Relaxed structures from a DFT study of one Cu atom on free-standing monolayer h-BN with a four-atom hole (one B and its three neighbours)

They can include metastable forms and reference structures, such as a clean host or a free molecule. Learned potentials proposed many of the starting structures, and made any amorphous part.

A slab (B35CuN33, net moment 1 μB), relaxed in r2SCAN+rVV10:
69
Lattice="14.9964 0 0 -7.4982 12.9873 0 0 0 14" pbc="T T F"
B 2.433 0.002 0.02
B 4.963 0.016 0.019
B 7.492 0.004 0.019
N 12.696 1.304 0.02
N 2.395 1.435 0.022
N 7.508 1.446 0.02
N 10.067 1.422 0.02
N 4.961 1.452 0.021
B -0.983 2.083 0.02
B 1.04 2.136 0.021
B 11.376 2.085 0.02
B 3.681 2.159 0.022
B 6.237 2.164 0.021
B 8.788 2.151 0.02
N 11.299 3.548 0.02
N -1.201 3.556 0.02
N 1.212 3.591 0.021
N 3.726 3.603 0.022
N 6.247 3.608 0.022
N 8.77 3.595 0.021
B -2.456 4.282 0.02
B -0.006 4.343 0.02
B 2.467 4.31 0.022
B 4.984 4.325 0.023
B 7.507 4.324 0.022
B 10.034 4.298 0.021
N -2.501 5.752 0.02
N -0.015 5.785 0.02
N 2.48 5.766 0.022
N 4.991 5.777 0.023
N 7.496 5.779 0.022
N 9.998 5.763 0.021
B -1.266 6.497 0.019
B 1.233 6.497 0.021
B 3.733 6.491 0.022
B 6.243 6.505 0.023
B 8.742 6.508 0.022
B 11.243 6.491 0.02
N -1.279 7.948 0.019
N 1.228 7.943 0.02
N 3.736 7.943 0.022
N -3.783 7.954 0.019
N 6.238 7.966 0.023
N 8.713 7.978 0.021
B -2.531 8.672 0.019
B -0.026 8.666 0.019
B 2.478 8.656 0.02
B 4.985 8.672 0.022
B 7.464 8.728 0.022
B 9.959 8.699 0.02
N -2.54 10.121 0.018
N -0.029 10.113 0.019
N 2.474 10.099 0.02
N 4.981 10.125 0.021
N -5.065 10.166 0.02
N 7.432 10.233 0.022
B -3.789 10.845 0.019
B -1.281 10.837 0.018
B 1.226 10.828 0.019
B 3.716 10.81 0.02
B -6.293 10.953 0.021
B 6.151 10.963 0.021
N 3.783 12.244 0.02
N -3.809 12.288 0.018
N -1.276 12.281 0.019
N 1.254 12.27 0.019
B 5.109 12.834 0.021
Cu -7.1 12.886 0.017
B 2.528 12.976 0.019

A slab (B35CuN33, net moment 1 μB), relaxed in r2SCAN+rVV10:
69
Lattice="14.9964 0 0 -7.4982 12.9873 0 0 0 14" pbc="T T F"
B 4.945 -0.001 0.019
N 12.718 1.325 0.023
N 2.353 1.421 0.019
N 4.946 1.438 0.017
N 7.507 1.433 0.017
N 10.075 1.414 0.02
B -1.061 2.131 0.023
B 3.672 2.145 0.017
B 6.234 2.148 0.017
B 8.793 2.135 0.02
B 11.381 2.078 0.023
B 1.079 2.165 0.019
N 11.3 3.544 0.026
N -1.214 3.575 0.025
N 1.22 3.597 0.017
N 3.719 3.588 0.014
N 6.242 3.592 0.017
N 8.769 3.581 0.022
B -2.476 4.295 0.026
B -0.006 4.35 0.02
B 2.48 4.32 0.014
B 4.987 4.314 0.015
B 7.507 4.309 0.02
B 10.029 4.287 0.026
N 10 5.748 0.028
N -2.502 5.752 0.027
N -0.012 5.781 0.019
N 2.487 5.767 0.012
N 4.991 5.762 0.014
N 7.496 5.759 0.021
B -1.267 6.497 0.023
B 1.241 6.499 0.014
B 3.743 6.495 0.012
B 6.245 6.494 0.017
B 8.742 6.489 0.025
B 11.24 6.482 0.028
N -3.776 7.937 0.028
N -1.275 7.941 0.021
N 1.233 7.938 0.012
N 3.744 7.942 0.011
N 6.241 7.945 0.018
N 8.721 7.951 0.026
B -2.528 8.663 0.025
B -0.02 8.663 0.016
B 2.488 8.657 0.011
B 4.998 8.682 0.014
B 7.468 8.706 0.023
B 9.965 8.667 0.028
N -5.048 10.128 0.028
N -2.537 10.112 0.023
N -0.025 10.107 0.015
N 2.48 10.093 0.011
N 4.994 10.128 0.015
N 7.453 10.183 0.023
B -3.789 10.832 0.025
B -1.277 10.829 0.018
B 1.238 10.821 0.013
B 3.733 10.806 0.013
B 8.713 10.864 0.026
B 6.167 11.006 0.021
N 3.817 12.235 0.016
N -3.838 12.277 0.022
N -1.282 12.272 0.017
N 1.267 12.263 0.015
Cu -7.207 12.68 0.022
B 5.203 12.782 0.02
B -5.131 12.949 0.021
B 0.001 12.978 0.016
B 2.562 12.959 0.017

A slab (B35CuN33, net moment 1 μB), relaxed in r2SCAN+rVV10:
69
Lattice="14.9964 0 0 -7.4982 12.9873 0 0 0 14" pbc="T T F"
B 7.495 0.002 6.986
B 10.025 0.014 6.985
B 12.555 0 6.989
N 2.29 1.302 6.983
N 4.921 1.42 6.974
N 7.48 1.444 6.97
N 10.028 1.449 6.971
N 12.595 1.433 6.976
B -1.046 2.135 6.992
B 0.973 2.082 6.99
B 3.611 2.083 6.979
B 6.2 2.149 6.969
B 8.751 2.162 6.969
B 11.308 2.157 6.975
N 3.689 3.546 6.981
N -1.22 3.59 7.012
N 1.193 3.555 7.008
N 6.218 3.593 6.967
N 8.742 3.606 6.969
N 11.263 3.601 6.985
B -2.475 4.308 7.007
B -0.002 4.342 7.019
B 2.448 4.28 7.001
B 4.954 4.295 6.977
B 7.481 4.322 6.97
B 10.004 4.322 6.982
N 2.492 5.75 7.011
N -2.489 5.764 7.021
N 0.007 5.784 7.029
N 4.99 5.76 6.985
N 7.492 5.776 6.977
N 9.997 5.774 6.995
B -3.741 6.489 7.013
B -1.241 6.495 7.03
B 1.258 6.495 7.025
B 3.745 6.488 7.002
B 6.246 6.505 6.984
B 8.745 6.502 6.99
N -3.744 7.94 7.022
N -1.237 7.941 7.033
N 1.271 7.946 7.029
N 3.775 7.952 7.009
N 6.275 7.975 6.992
N 8.75 7.963 6.998
B -4.993 8.67 7.012
B -2.487 8.654 7.029
B 0.018 8.664 7.031
B 2.522 8.67 7.019
B 5.029 8.696 7.001
B 7.524 8.724 6.995
N -4.99 10.123 7.012
N -2.482 10.098 7.025
N 0.02 10.111 7.023
N 2.532 10.119 7.014
N 5.057 10.163 7.003
N 7.556 10.229 6.997
B -3.724 10.808 7.013
B -1.235 10.827 7.016
B 1.272 10.836 7.011
B 3.781 10.843 7.004
B 6.285 10.948 6.998
B -6.16 10.96 7.002
N -3.791 12.242 6.999
N -1.262 12.268 6.997
N 1.267 12.279 6.994
N 3.801 12.286 6.993
B -5.118 12.832 6.993
Cu 7.09 12.877 7.016
B -2.537 12.974 6.989

A slab (B35CuN33, net moment 1 μB), relaxed in r2SCAN+rVV10:
69
Lattice="14.9964 0 0 -7.4982 12.9873 0 0 0 14" pbc="T T F"
B 7.496 -0.001 0.003
B 10.05 0.007 0.002
N 2.277 1.334 0.003
N 4.919 1.422 0.003
N 7.488 1.441 0.003
N 10.049 1.446 0.002
N 12.642 1.428 0.001
B 1.059 2.139 0.002
B 3.614 2.087 0.003
B 6.201 2.143 0.003
B -1.081 2.173 0.001
B 8.761 2.156 0.002
B 11.322 2.152 0.001
N -1.222 3.605 0.001
N 1.212 3.583 0.002
N 3.695 3.552 0.003
N 6.225 3.589 0.003
N 8.752 3.6 0.002
N 11.275 3.596 0
B -2.483 4.328 0
B 2.473 4.304 0.003
B 4.965 4.295 0.003
B 7.488 4.317 0.002
B 10.008 4.322 0.001
B 0.004 4.358 0.001
N -2.49 5.775 0
N 0.009 5.789 0.001
N 2.499 5.76 0.002
N 4.994 5.756 0.004
N 7.498 5.767 0.002
N 10.003 5.77 0
B -3.745 6.503 0
B -1.243 6.507 0
B 1.264 6.505 0.001
B 3.754 6.49 0.003
B 6.252 6.497 0.003
B 8.749 6.502 0.001
N -3.747 7.95 0
N -1.236 7.946 0
N 1.272 7.949 0.001
N 3.773 7.945 0.003
N 6.273 7.959 0.003
N 8.753 7.953 0.001
B -5.001 8.689 0.001
B -2.491 8.665 0
B 0.017 8.671 0.001
B 2.525 8.671 0.002
B 5.029 8.675 0.003
B 7.525 8.714 0.002
N -4.997 10.136 0.001
N -2.483 10.101 0
N 0.022 10.115 0.001
N 2.535 10.12 0.002
N 5.046 10.136 0.003
N 7.541 10.19 0.003
B -3.736 10.815 0.001
B -1.24 10.829 0.001
B 1.275 10.837 0.002
B 3.786 10.84 0.002
B 6.281 10.874 0.003
B -6.171 11.012 0.002
N -3.82 12.243 0.002
N -1.269 12.271 0.002
N 1.28 12.28 0.003
N 3.836 12.285 0.002
Cu 7.207 12.687 0.001
B -5.204 12.791 0.003
B -2.564 12.967 0.002
B 5.131 12.955 0.002
